Relaxed surfaces of Ca6Al7O16 (I-43d)

Miller indices refer to the conventional cell with roughly a = 12.0 Å. A slab's termination, or an adsorbate's site, needn't be the most stable one. Unless it was free, the lattice is the bulk crystal's, which may come from another functional.

A (100) slab with AlCa4O4 beyond the crystal's formula (29 Al, 28 Ca and 68 O atoms), relaxed in r2SCAN:
125
Lattice="11.9957 0 0 0 11.9957 0 0 0 30.0146" pbc="T T F"
Ca 3.052 10.485 7.622
O 4.016 8.896 8.625
Ca 6.277 9.486 8.893
Al 5.639 3.607 9.098
O 8.383 10.145 9.275
Ca 11.824 2.902 9.353
O 11.572 5.183 9.391
O 0.153 0.6 9.512
O 2.527 10.805 9.776
O 9.751 2.117 9.936
O 9.305 7.198 9.93
O 4.7 2.445 10.114
O 7.093 3.636 10.139
O 1.861 3.685 10.089
Al 3.316 9.228 10.209
Ca 10.058 11.894 10.178
Ca 1.466 5.826 10.39
Al 10.45 5.962 10.423
Al 8.802 8.843 10.356
Al 1.378 11.953 10.52
Ca 4.535 0.132 10.646
Ca 7.409 5.991 10.621
Al 8.702 3.176 10.741
Al 3.083 2.766 10.801
O 7.094 8.305 10.844
O 4.783 9.862 11.041
O 2.55 1.115 11.231
O 9.342 4.787 11.197
O 2.312 8.157 11.162
O 9.846 9.546 11.566
O 11.508 6.624 11.705
Ca 0.02 8.929 11.811
O 0.628 11.137 11.884
Al 5.982 9.022 11.981
Ca 5.952 3.003 12.152
O 8.243 2.594 12.384
O 3.629 3.343 12.412
O 6.79 5.215 12.748
O 10.171 0.384 12.752
O 5.207 0.787 12.771
O 1.783 5.576 12.861
O 5.307 7.799 13.039
O 6.692 10.168 13.101
Al 0.171 6.2 13.276
Al 11.762 11.763 13.273
Ca 2.971 7.645 13.396
Ca 2.931 1.318 13.526
Al 9.005 1.466 13.471
Al 2.965 4.491 13.534
Ca 9.013 4.619 13.492
Ca 9.033 10.326 13.524
Al 5.774 6.225 13.703
Al 6.219 11.761 13.735
O 0.636 7.816 13.874
O 11.258 10.274 14.099
O 7.804 0.413 14.2
O 4.195 5.566 14.169
O 0.725 0.84 14.265
O 11.207 5.21 14.332
O 9.706 2.535 14.681
O 2.298 3.449 14.767
Ca 0.004 2.988 14.877
Al 0 8.994 15.003
Ca 6.007 8.988 15.133
O 6.466 6.696 15.26
O 5.55 11.282 15.311
O 3.846 8.224 15.682
O 8.209 9.735 15.738
O 3.411 1.148 15.822
O 8.565 4.76 15.83
O 1.294 9.654 15.936
O 10.837 8.279 16.115
Al 2.772 2.73 16.315
Al 9.233 3.177 16.266
Ca 4.331 6.037 16.483
Al 7.506 5.995 16.479
Ca 1.317 11.902 16.466
Al 4.48 11.949 16.537
Ca 7.634 11.945 16.52
Ca 10.638 5.973 16.627
Al 2.8 9.169 16.718
Al 9.23 8.766 16.752
O 1.18 2.243 16.928
O 10.811 3.632 16.946
O 8.24 2.156 17.235
O 8.603 7.157 17.171
O 3.415 10.759 17.239
O 3.81 3.736 17.266
O 5.608 0.709 17.631
O 6.356 5.322 17.592
Ca 6.025 3.001 17.857
Al 0.032 2.969 18.028
O 2.189 8.294 18.107
Ca 11.976 8.92 18.181
O 9.675 9.427 18.314
O 0.579 11.098 18.443
O 4.144 6.397 18.784
O 7.812 11.6 18.809
O 11.181 6.64 18.852
O 0.88 4.172 18.961
O 11.319 1.86 19.17
Al 5.794 5.864 19.21
Al 6.201 0.247 19.268
Ca 9.015 1.539 19.374
Ca 3.156 4.415 19.376
Al 2.987 7.569 19.49
Ca 8.858 7.481 19.634
Al 8.993 10.493 19.582
Al 11.868 0.149 19.65
Al 0.257 5.636 19.802
Ca 2.923 10.894 19.827
O 6.668 1.856 19.866
O 5.476 4.248 19.9
O 6.714 7.086 19.922
O 5.142 11.196 20.076
O 10.223 11.643 20.076
O 1.835 6.424 20.236
O 3.622 8.802 20.492
O 8.208 9.376 20.615
O 1.173 0.572 20.731
Ca 5.928 9.122 20.652
Al 6.646 3.311 20.906
Ca 0.504 2.674 21.116
O 11.921 4.935 21.385
Ca 1.512 5.902 22.39

A (100) slab with AlCa6O2 beyond the crystal's formula (29 Al, 30 Ca and 66 O atoms), relaxed in r2SCAN:
125
Lattice="11.9957 0 0 0 11.9957 0 0 0 30.0146" pbc="T T F"
Ca 3.864 2.226 7.767
Ca 7.178 4.693 8.025
Ca 0.226 3.047 8.819
O 2.391 3.434 8.784
Al 0.282 8.343 9.074
O 6.468 6.484 9.22
Ca 6.064 8.99 9.283
O 5.683 11.201 9.386
O 3.501 1.201 9.817
O 8.589 4.82 9.86
O 8.07 9.775 9.988
Al 9.215 3.109 10.11
O 4.123 8.156 10.122
O 10.822 8.358 10.128
O 1.289 9.466 10.068
Al 2.801 2.763 10.356
Ca 4.418 5.959 10.419
Ca 7.605 11.947 10.351
Ca 1.43 11.864 10.531
Al 4.567 11.936 10.455
Al 7.502 6.032 10.552
O 10.889 3.697 10.73
Ca 10.576 6.021 10.659
Al 9.23 8.815 10.766
Al 2.897 9.142 10.786
O 1.202 2.205 10.927
O 8.597 7.201 11.242
O 3.401 10.816 11.189
O 8.263 2.331 11.377
O 3.762 3.74 11.413
O 5.548 0.689 11.715
O 6.432 5.359 11.749
Ca 6.026 2.994 11.797
Al 11.981 2.984 11.919
Ca 0.028 9 12.133
O 2.341 8.625 12.414
O 9.721 9.392 12.385
O 11.183 6.783 12.748
O 0.79 11.215 12.677
O 7.813 11.579 12.799
O 4.171 6.397 12.855
O 11.304 1.822 13.038
O 0.653 4.195 13.011
Al 6.214 0.201 13.267
Al 5.771 5.801 13.322
Ca 8.974 1.665 13.448
Ca 3.014 4.342 13.504
Ca 8.983 7.384 13.538
Al 3.006 7.487 13.548
Al 8.995 10.512 13.5
Ca 3.026 10.651 13.512
Al 11.787 0.23 13.664
Al 0.204 5.769 13.705
O 6.669 1.778 13.947
O 5.328 4.211 13.961
O 1.781 6.416 14.194
O 10.207 11.584 14.158
O 6.765 6.82 14.314
O 5.232 11.181 14.279
O 8.3 9.459 14.72
O 3.7 8.518 14.779
Ca 5.99 9.015 14.905
Al 5.995 2.989 15.002
Ca 11.993 2.994 15.1
O 0.47 0.685 15.244
O 11.528 5.287 15.27
O 9.816 2.234 15.698
O 2.182 3.768 15.718
O 9.417 7.221 15.837
O 2.589 10.789 15.822
O 7.21 3.667 16.045
O 4.778 2.327 16.058
Al 8.766 8.804 16.303
Al 3.227 9.215 16.34
Ca 10.379 0.019 16.449
Al 1.514 0.003 16.479
Ca 4.662 0.028 16.544
Ca 1.649 5.976 16.511
Ca 7.34 5.988 16.515
Al 10.484 5.992 16.484
Al 3.198 2.784 16.731
Al 8.797 3.227 16.69
O 7.189 8.363 16.991
O 4.816 9.706 16.972
O 2.576 1.186 17.19
O 9.39 4.827 17.166
O 2.215 8.222 17.332
O 9.778 9.824 17.254
O 11.619 6.668 17.613
O 0.392 11.283 17.6
Ca 0.002 8.979 17.872
Al 5.979 9.024 18.087
Ca 5.989 2.975 18.207
O 8.349 2.57 18.262
O 3.679 3.454 18.284
O 5.328 0.738 18.622
O 6.737 5.239 18.598
O 10.196 0.408 18.752
O 1.816 5.606 18.828
O 5.204 7.802 19.077
Al 0.144 6.112 19.238
Al 11.812 11.774 19.221
O 6.696 10.111 19.277
Ca 9.02 10.426 19.344
Al 9.03 1.499 19.452
Ca 2.867 7.578 19.478
Ca 2.947 1.396 19.646
Al 2.938 4.435 19.552
Ca 8.955 4.581 19.596
Al 5.76 6.203 19.651
O 11.153 4.885 19.899
O 11.362 10.183 19.865
Al 6.105 11.786 19.892
O 0.776 0.937 20.002
O 0.474 7.721 19.951
O 7.818 0.412 20.145
O 4.2 5.499 20.189
O 2.205 3.316 20.619
Ca 11.989 2.937 20.722
O 9.486 2.529 20.785
Al 11.345 8.738 20.934
O 6.431 6.613 21.223
Ca 6.053 8.779 21.186
Ca 7.694 1.819 21.982
Ca 5.228 5.133 22.237

A (100) slab with AlCa6O4 beyond the crystal's formula (22 Al, 24 Ca and 52 O atoms), relaxed in r2SCAN:
98
Lattice="11.9957 0 0 0 11.9957 0 0 0 27.0157" pbc="T T F"
Ca 5.128 6.952 7.833
Ca 6.868 11.042 7.833
O 5.713 0.702 8.66
O 6.283 5.296 8.66
Ca 5.998 2.999 8.811
Al 0 2.999 8.891
Ca 0 8.997 9.264
O 2.26 8.63 9.375
O 9.736 9.364 9.375
O 4.183 6.433 9.854
O 7.813 11.561 9.854
O 11.199 6.979 10.014
O 0.797 11.015 10.014
O 11.395 1.796 10.101
O 0.6 4.202 10.101
Al 6.22 0.288 10.294
Al 5.776 5.71 10.294
Ca 9.054 7.447 10.381
Ca 2.942 10.547 10.381
Al 2.947 7.529 10.484
Al 9.049 10.465 10.484
Ca 9.095 1.588 10.639
Ca 2.901 4.41 10.639
Al 11.818 0.19 10.757
Al 0.178 5.808 10.757
O 6.774 1.873 10.912
O 5.222 4.125 10.912
O 1.819 6.378 11.222
O 10.176 11.615 11.222
O 6.753 6.708 11.323
O 5.243 11.285 11.323
O 3.698 8.525 11.733
O 8.298 9.469 11.733
Ca 5.998 8.997 11.756
Al 5.998 2.999 12.009
Ca 0 2.999 12.119
O 0.413 0.718 12.363
O 11.583 5.279 12.363
O 9.776 2.225 12.737
O 2.219 3.773 12.737
O 9.408 7.189 12.813
O 2.587 10.804 12.813
O 4.81 2.304 13.075
O 7.185 3.694 13.075
Al 8.767 8.772 13.277
Al 3.228 9.222 13.277
Al 1.515 0 13.508
Ca 4.629 0 13.508
Ca 10.384 0 13.508
Ca 1.611 5.998 13.508
Ca 7.367 5.998 13.508
Al 10.48 5.998 13.508
Al 3.228 2.774 13.739
Al 8.767 3.224 13.739
O 7.185 8.302 13.941
O 4.81 9.692 13.941
O 2.587 1.191 14.203
O 9.408 4.806 14.203
O 2.219 8.223 14.278
O 9.776 9.771 14.278
O 11.583 6.716 14.653
O 0.413 11.277 14.653
Ca 0 8.997 14.897
Al 5.998 8.997 15.006
O 8.298 2.527 15.282
Ca 5.998 2.999 15.259
O 3.698 3.471 15.282
O 5.243 0.71 15.693
O 6.753 5.288 15.693
O 10.176 0.38 15.794
O 1.819 5.617 15.794
O 5.222 7.871 16.104
O 6.774 10.123 16.104
Al 0.178 6.188 16.259
Al 11.818 11.805 16.259
Ca 2.901 7.586 16.377
Ca 9.095 10.408 16.377
Al 9.049 1.531 16.532
Al 2.947 4.467 16.532
Ca 2.942 1.449 16.634
Ca 9.054 4.549 16.634
Al 5.776 6.286 16.721
Al 6.22 11.707 16.721
O 0.6 7.794 16.914
O 11.395 10.2 16.914
O 0.797 0.981 17.002
O 11.199 5.017 17.002
O 7.813 0.435 17.162
O 4.183 5.563 17.162
O 9.736 2.632 17.641
O 2.26 3.366 17.641
Ca 0 2.999 17.751
Al 0 8.997 18.125
Ca 5.998 8.997 18.204
O 6.283 6.7 18.356
O 5.713 11.294 18.356
Ca 6.868 0.954 19.183
Ca 5.128 5.044 19.183

A (211) slab (42 Al, 36 Ca and 96 O atoms), relaxed in r2SCAN with the first 70 atoms held:
174
Lattice="10.3885 0 0 0 16.9644 0 0 0 29.3665" pbc="T T F"
O 9.208 11.951 11.845
O 4.014 13.496 11.845
O 3.005 0 12.062
O 8.199 8.482 12.062
O 5.603 2.495 12.407
O 0.408 5.987 12.407
Ca 0.956 1.171 12.539
Ca 6.151 7.311 12.539
O 9.93 3.119 12.567
O 4.736 5.363 12.567
O 9.065 0.173 12.682
O 3.871 8.309 12.682
Ca 7.701 10.603 13.087
Ca 2.507 14.844 13.087
O 4.014 11.151 13.231
O 1.374 12.723 13.215
Al 4.84 12.723 13.215
O 6.569 12.723 13.215
Al 10.035 12.723 13.215
O 9.208 14.296 13.231
Ca 7.882 2.121 13.343
Ca 2.688 6.362 13.343
Al 5.312 3.952 13.382
Al 0.118 4.53 13.382
Ca 4.419 0.949 13.763
Ca 9.613 7.533 13.763
Al 4.329 9.542 13.827
Al 9.523 15.904 13.827
O 6.028 9.255 14.094
O 0.834 16.192 14.094
O 6.864 4.068 14.238
O 1.67 4.414 14.238
O 2.14 1.572 14.556
O 7.334 6.91 14.556
O 9.208 11.924 14.569
O 4.014 13.523 14.569
O 4.297 3.268 14.669
O 9.491 5.214 14.669
O 6.468 1.122 15.016
O 1.273 7.36 15.016
O 8.596 9.282 15.002
O 3.401 16.165 15.002
Al 2.597 3.181 15.051
Al 7.791 5.301 15.051
Ca 2.507 11.774 15.115
Ca 7.701 13.673 15.115
Al 1.849 0 15.33
Al 7.044 8.482 15.33
O 3.401 9.455 15.302
O 8.596 15.991 15.302
Al 9.523 10.603 15.664
Al 4.329 14.844 15.664
Al 1.849 8.771 15.83
O 0.834 10.228 15.779
O 6.028 15.219 15.779
Al 7.044 16.676 15.83
Ca 5.969 3.07 16.34
Ca 0.775 5.412 16.34
O 2.282 3.468 16.743
O 7.476 5.014 16.743
O 1.273 0 16.959
O 6.468 8.482 16.959
O 9.065 10.978 17.304
O 3.871 14.469 17.304
Ca 4.419 9.653 17.436
Ca 9.613 15.793 17.436
O 3.005 11.601 17.464
O 8.199 13.845 17.464
O 2.14 8.656 17.579
O 7.334 16.791 17.579
O 2.089 10.873 7.587
O 7.284 14.573 7.587
Ca 7.463 9.861 7.808
Ca 2.268 15.585 7.808
O 5.573 8.82 7.891
O 6.295 11.645 7.933
O 1.101 13.802 7.933
O 0.379 16.626 7.891
Ca 4.256 10.597 8.2
Ca 9.45 14.85 8.2
Ca 4.017 2.336 8.383
O 0.551 2.671 8.429
Al 1.322 4.239 8.4
Al 6.516 4.244 8.4
O 5.746 5.811 8.429
Ca 9.211 6.146 8.383
Al 1.783 12.328 8.478
Al 6.978 13.119 8.478
O 2.966 4.119 8.836
O 8.16 4.364 8.836
Al 0.797 1.011 8.866
Al 5.991 7.472 8.866
Ca 1.115 9.478 8.954
Ca 6.31 15.968 8.954
O 2.544 0.738 9.163
O 7.738 7.745 9.163
O 3.353 12.559 9.355
O 8.547 12.888 9.355
O 9 10.071 9.615
O 3.806 15.376 9.615
O 5.603 3.416 9.708
O 0.409 5.066 9.708
O 0.826 11.671 9.872
O 6.02 13.776 9.872
O 5.114 0.759 10.113
O 10.309 7.724 10.113
Al 9.501 11.667 10.131
Al 4.307 13.779 10.131
Ca 9.453 3.203 10.171
Ca 4.259 5.28 10.171
O 3.012 9.63 10.199
O 8.206 15.817 10.199
O 10.356 0.936 10.442
O 5.162 7.546 10.442
Al 8.747 8.502 10.396
Al 3.552 16.945 10.396
Al 6.039 2.1 10.752
Al 0.845 6.383 10.752
Al 8.8 0.283 10.935
O 7.731 1.699 10.903
O 2.536 6.783 10.903
Al 3.606 8.199 10.935
Ca 2.548 11.574 11.388
Ca 7.742 13.873 11.388
Ca 0.731 2.113 17.838
Ca 5.926 6.37 17.838
O 7.521 2.652 18.08
O 4.799 4.172 18.094
O 9.993 4.311 18.094
O 2.327 5.83 18.08
Al 3.062 4.223 18.179
Al 8.256 4.259 18.179
Ca 0.983 10.671 18.249
Ca 6.177 14.776 18.249
Al 8.826 12.464 18.29
Al 3.631 12.983 18.29
Ca 7.905 9.542 18.627
Ca 2.711 15.905 18.627
Al 7.793 1.057 18.781
Al 2.599 7.425 18.781
O 0.065 12.748 18.87
O 5.259 12.698 18.87
O 9.515 0.757 19.06
O 4.321 7.726 19.06
O 1.972 0.894 19.224
O 7.167 7.588 19.224
O 2.267 3.562 19.639
O 7.461 4.921 19.639
O 7.848 11.791 19.605
O 2.654 13.656 19.605
O 5.807 9.933 19.77
O 0.612 15.513 19.77
Ca 5.826 3.268 19.942
Ca 0.631 5.214 19.942
O 9.962 9.614 19.879
O 4.768 15.832 19.879
Al 0.497 0.292 20.15
O 6.676 1.097 20.121
O 1.481 7.385 20.121
Al 5.691 8.19 20.15
Al 6.111 11.685 20.086
Al 0.917 13.761 20.086
Al 2.429 1.994 20.521
Al 7.623 6.488 20.521
Al 5.195 0.352 20.662
Al 0.001 8.13 20.662
O 4.157 1.766 20.824
O 9.352 6.716 20.824
Ca 9.508 11.516 21.268
Ca 4.314 13.93 21.268
O 1.003 1.416 21.408
O 6.197 7.066 21.408
O 5.728 12.433 21.56
O 0.534 13.014 21.56

A (110) slab (56 Al, 48 Ca and 128 O atoms), relaxed in r2SCAN:
232
Lattice="11.9957 0 0 0 16.9644 0 0 0 31.9844" pbc="T T F"
Al 4.506 14.527 7.483
Ca 7.63 14.641 7.702
Ca 1.14 14.911 7.714
O 5.632 15.78 7.965
O 11.163 1.387 8.179
O 5.197 9.487 8.221
Ca 3.035 9.798 8.262
O 0.588 9.998 8.274
O 6.58 1.501 8.481
Ca 9.018 1.223 8.608
Ca 5.889 11.575 8.622
Ca 11.727 3.61 8.814
O 1.764 4.187 8.835
O 7.81 12.809 8.78
O 3.278 14.515 8.782
Al 6.066 3.06 8.879
O 1.102 12.931 8.888
O 7.119 4.368 9.004
Al 0.208 11.437 9.171
Al 6.161 16.903 9.205
O 10.065 5.217 9.287
O 7.822 16.237 9.415
Al 11.759 0.522 9.558
O 2.13 8.23 9.598
O 3.722 11.648 9.627
Al 2.716 13.052 9.645
O 0.826 16.07 9.553
O 4.587 3.328 9.662
O 7.098 7.541 9.728
Al 5.929 8.794 9.652
O 10.634 11.998 9.658
Al 0.619 9.063 9.832
Al 3.034 4.222 9.92
Al 8.696 4.347 9.864
Al 9.064 12.695 9.953
O 9.046 2.691 10.217
Ca 9.29 7.244 10.212
O 10.291 0.057 10.479
O 6.415 10.342 10.461
Ca 2.986 16.076 10.525
O 0.292 1.875 10.59
O 3.626 5.774 10.583
Ca 6.036 5.784 10.599
O 5.206 0.02 10.67
Al 3.162 7.454 10.735
O 11.31 8.309 10.697
O 0.743 10.658 10.713
O 9.554 14.269 10.656
Al 8.989 15.914 10.683
O 4.639 8.366 10.835
Ca 11.87 13.966 10.791
O 2.272 13.798 11.197
O 8.187 5.293 11.302
O 2.616 3.431 11.511
O 8.604 11.9 11.477
Ca 4.59 2.185 11.737
Ca 4.342 10.53 11.696
Ca 10.704 10.613 11.748
Al 1.467 2.162 11.817
Al 7.524 10.562 11.774
Ca 10.297 1.987 11.868
O 2.522 0.783 12.117
O 8.595 9.243 12.117
O 2.354 7.496 12.314
O 8.303 16.056 12.296
Ca 5.986 15.832 12.647
Ca 0.008 7.294 12.664
O 5.193 4.235 12.764
Al 8.985 5.308 12.832
O 11.181 12.839 12.78
Al 2.991 13.793 12.785
Ca 3.038 5.218 12.879
Ca 8.969 13.671 12.903
O 3.69 15.39 12.905
O 9.755 6.851 13.025
O 4.186 12.541 13.049
O 10.176 4.041 13.126
O 6.446 10.955 13.114
O 0.481 2.496 13.226
Al 9.222 8.452 13.54
Al 3.192 0 13.551
O 4.784 0.792 13.653
O 10.807 9.259 13.698
Al 5.774 12.418 13.844
O 6.75 13.851 13.844
Al 11.767 3.959 13.913
O 0.778 5.365 13.915
Al 2.795 8.192 13.874
O 3.784 9.61 13.921
Al 8.761 16.655 13.898
O 9.77 1.086 14.002
O 1.817 13.498 14.048
Al 6.207 4.244 14.148
O 7.808 5.004 14.101
Al 0.209 12.747 14.163
O 7.16 16.772 14.648
O 3.431 6.743 14.681
O 1.218 8.328 14.678
O 9.398 15.196 14.675
O 6.658 2.657 14.836
Ca 6.007 9.435 14.815
Ca 11.993 0.967 14.876
Al 5.97 1.054 14.903
Al 11.988 9.542 14.932
O 0.645 11.165 14.852
Ca 8.984 3.096 15.049
O 8.222 8.479 14.978
Ca 2.994 11.566 15.026
O 2.21 16.954 14.977
O 5.313 11.779 15.442
O 11.269 3.307 15.497
O 5.562 5.033 15.613
O 11.592 13.542 15.631
Ca 1.334 6.38 15.986
Al 4.497 6.357 15.995
Ca 7.658 6.371 15.98
Ca 1.66 14.834 16.004
Ca 7.331 14.826 15.999
Al 10.494 14.848 15.989
O 5.594 7.664 16.353
O 11.56 16.173 16.371
O 5.271 0.934 16.488
O 11.311 9.427 16.542
Ca 2.986 1.145 16.935
O 8.208 4.252 17.008
Ca 8.992 9.639 16.958
O 2.224 12.727 17.007
O 0.66 1.584 17.148
Al 11.968 3.188 17.082
Ca 5.995 3.274 17.108
O 6.643 10.041 17.133
Al 5.991 11.664 17.052
Ca 0.009 11.77 17.169
O 1.162 4.433 17.337
O 3.4 6.009 17.309
O 7.216 12.877 17.307
O 9.429 14.462 17.304
Al 6.206 8.458 17.822
Al 0.209 16.961 17.837
O 7.815 7.707 17.937
O 1.81 16.201 17.883
O 3.772 3.155 17.982
Al 5.769 0.282 18.072
Al 2.763 4.55 18.086
O 0.752 7.355 18.141
Al 11.772 8.787 18.14
O 9.782 11.595 18.063
Al 8.793 13.014 18.11
O 6.776 15.84 18.069
O 10.782 3.45 18.331
O 4.809 11.947 18.286
Al 9.19 4.241 18.433
Al 3.224 12.753 18.444
O 6.479 1.745 18.759
O 4.178 0.2 18.859
O 10.184 8.665 18.935
O 0.448 10.251 18.87
O 3.757 14.354 18.959
O 9.688 5.816 19.08
Ca 2.971 7.535 19.081
Ca 9.036 15.988 19.105
O 11.191 0.006 19.22
Al 8.989 7.413 19.2
O 5.184 8.366 19.205
Al 2.987 15.898 19.153
Ca 11.984 5.373 19.338
Ca 6.006 13.911 19.32
O 2.305 5.149 19.689
O 8.352 13.709 19.67
O 8.519 3.458 19.867
O 2.597 11.963 19.867
Ca 4.299 2.254 20.116
Al 7.464 2.079 20.167
Ca 10.588 2.056 20.248
Al 1.526 10.643 20.211
Ca 4.706 10.593 20.237
Ca 10.34 10.675 20.288
O 8.614 0.81 20.473
O 2.606 9.306 20.508
O 2.19 15.913 20.682
O 8.27 7.407 20.787
O 10.637 12.839 21.149
Ca 5.873 7.24 21.193
Al 9.16 13.752 21.249
O 11.204 4.221 21.314
Al 2.991 5.291 21.301
O 3.556 6.936 21.329
O 6.741 10.547 21.272
O 5.313 12.897 21.287
O 6.29 2.366 21.394
Ca 0.038 15.422 21.386
O 9.624 15.431 21.402
O 4.293 4.184 21.505
Ca 8.984 5.129 21.459
O 0.417 10.864 21.523
O 3.048 1.55 21.767
Ca 3.292 13.962 21.772
Al 3.066 8.511 22.032
Al 9.032 0.019 22.065
Al 2.698 16.858 22.121
Al 6.617 12.142 22.153
O 10.585 0.913 22.322
Al 8.714 8.154 22.339
O 4.636 9.208 22.327
Al 11.927 12.411 22.333
O 1.101 13.665 22.256
Al 5.761 3.719 22.427
O 6.824 5.136 22.431
O 9.72 9.557 22.357
O 8.128 12.975 22.386
O 1.824 4.968 22.569
O 4.068 15.988 22.697
Al 0.163 4.302 22.78
Al 6.206 9.768 22.813
O 1.122 16.837 22.98
O 7.762 0.054 23.15
Al 0.068 1.181 23.105
O 7.1 8.274 23.097
Ca 5.729 0.631 23.17
O 9.276 6.691 23.202
O 1.812 8.397 23.205
Ca 3.021 3.018 23.377
Ca 11.887 9.631 23.362
O 0.582 2.74 23.503
O 6.586 11.207 23.711
Ca 9.032 11.407 23.723
O 5.165 2.854 23.806
O 11.195 11.719 23.764
O 11.63 5.425 24.02
Ca 7.138 6.294 24.271
Ca 1.633 6.565 24.282
Al 10.504 6.678 24.502

A (100) slab (28 Al, 24 Ca and 64 O atoms), relaxed in r2SCAN with the first 47 atoms held:
116
Lattice="11.9957 0 0 0 11.9957 0 0 0 26.8587" pbc="T T F"
O 5.204 0.793 11.215
O 6.791 5.204 11.215
O 10.196 0.424 11.339
O 1.8 5.574 11.339
O 5.329 7.798 11.585
O 6.667 10.196 11.585
Al 0.204 6.202 11.804
Al 11.791 11.791 11.804
Ca 2.999 1.343 12.008
Al 8.997 1.499 12.008
Al 2.999 4.498 12.008
Ca 8.997 4.655 12.008
Ca 2.999 7.654 12.008
Ca 8.997 10.339 12.008
Al 5.794 6.202 12.213
Al 6.202 11.791 12.213
O 0.669 7.798 12.432
O 11.327 10.196 12.432
O 7.798 0.424 12.677
O 4.198 5.574 12.677
O 0.793 0.793 12.802
O 11.202 5.204 12.802
O 9.666 2.575 13.207
O 2.33 3.423 13.207
Ca 0 2.999 13.351
Al 0 8.997 13.508
Ca 5.998 8.997 13.665
O 6.422 6.667 13.808
O 5.574 11.327 13.808
O 3.792 8.203 14.214
O 8.203 9.79 14.214
O 3.423 1.199 14.338
O 8.573 4.799 14.338
O 10.797 8.328 14.584
O 1.199 9.666 14.584
Al 2.795 2.795 14.803
Al 9.201 3.203 14.803
Ca 1.343 0 15.007
Al 4.498 0 15.007
Ca 7.654 0 15.007
Ca 4.341 5.998 15.007
Al 7.497 5.998 15.007
Ca 10.653 5.998 15.007
Al 9.201 8.792 15.212
Al 2.795 9.201 15.212
O 1.199 2.33 15.431
O 10.797 3.668 15.431
Al 5.998 2.999 7.372
Ca 0 2.999 7.721
O 0.33 0.776 7.949
O 11.666 5.222 7.949
O 9.369 7.15 8.367
O 2.627 10.843 8.367
O 9.954 2.24 8.49
O 2.042 3.757 8.49
O 4.813 2.37 8.593
O 7.183 3.628 8.593
Ca 10.46 0.149 8.941
Ca 1.536 5.848 8.941
Al 1.482 0.045 8.967
Al 10.514 5.953 8.967
Al 8.835 8.631 9.019
Al 3.16 9.363 9.019
Ca 4.593 0.064 9.095
Ca 7.403 5.934 9.095
Al 3.202 2.788 9.25
Al 8.793 3.209 9.25
O 7.24 8.241 9.536
O 4.755 9.752 9.536
O 2.635 1.163 9.727
O 9.361 4.835 9.727
O 2.18 8.197 9.778
O 9.815 9.796 9.778
O 11.49 6.7 10.26
O 0.506 11.293 10.26
Ca 0 8.997 10.353
Al 5.998 8.997 10.484
Ca 5.998 2.999 10.594
O 8.289 2.601 10.862
O 3.707 3.397 10.862
O 8.587 7.199 15.653
O 3.409 10.795 15.653
O 8.252 2.174 15.786
O 3.743 3.823 15.786
O 5.581 0.685 16.172
O 6.415 5.313 16.172
Al 0 2.999 16.533
Ca 0 8.997 16.659
Ca 5.998 2.999 16.774
O 2.27 8.535 16.769
O 9.725 9.459 16.769
O 4.153 6.487 17.213
O 7.843 11.506 17.213
O 11.177 6.79 17.256
O 0.818 11.203 17.256
O 11.279 1.766 17.524
O 0.717 4.232 17.524
Al 6.256 0.179 17.774
Al 5.74 5.819 17.774
Al 11.558 0.132 17.908
Ca 8.857 1.545 17.921
Ca 3.138 4.453 17.921
Al 0.438 5.866 17.908
Ca 8.807 7.453 18.045
Al 3.048 7.562 18.048
Al 8.948 10.431 18.048
Ca 3.188 10.541 18.045
O 6.793 1.686 18.417
O 5.202 4.312 18.417
O 6.737 6.993 18.507
O 5.259 11 18.507
O 1.845 6.419 18.655
O 10.151 11.574 18.655
O 3.744 8.701 19.102
O 8.251 9.293 19.102
Ca 5.998 8.997 19.289
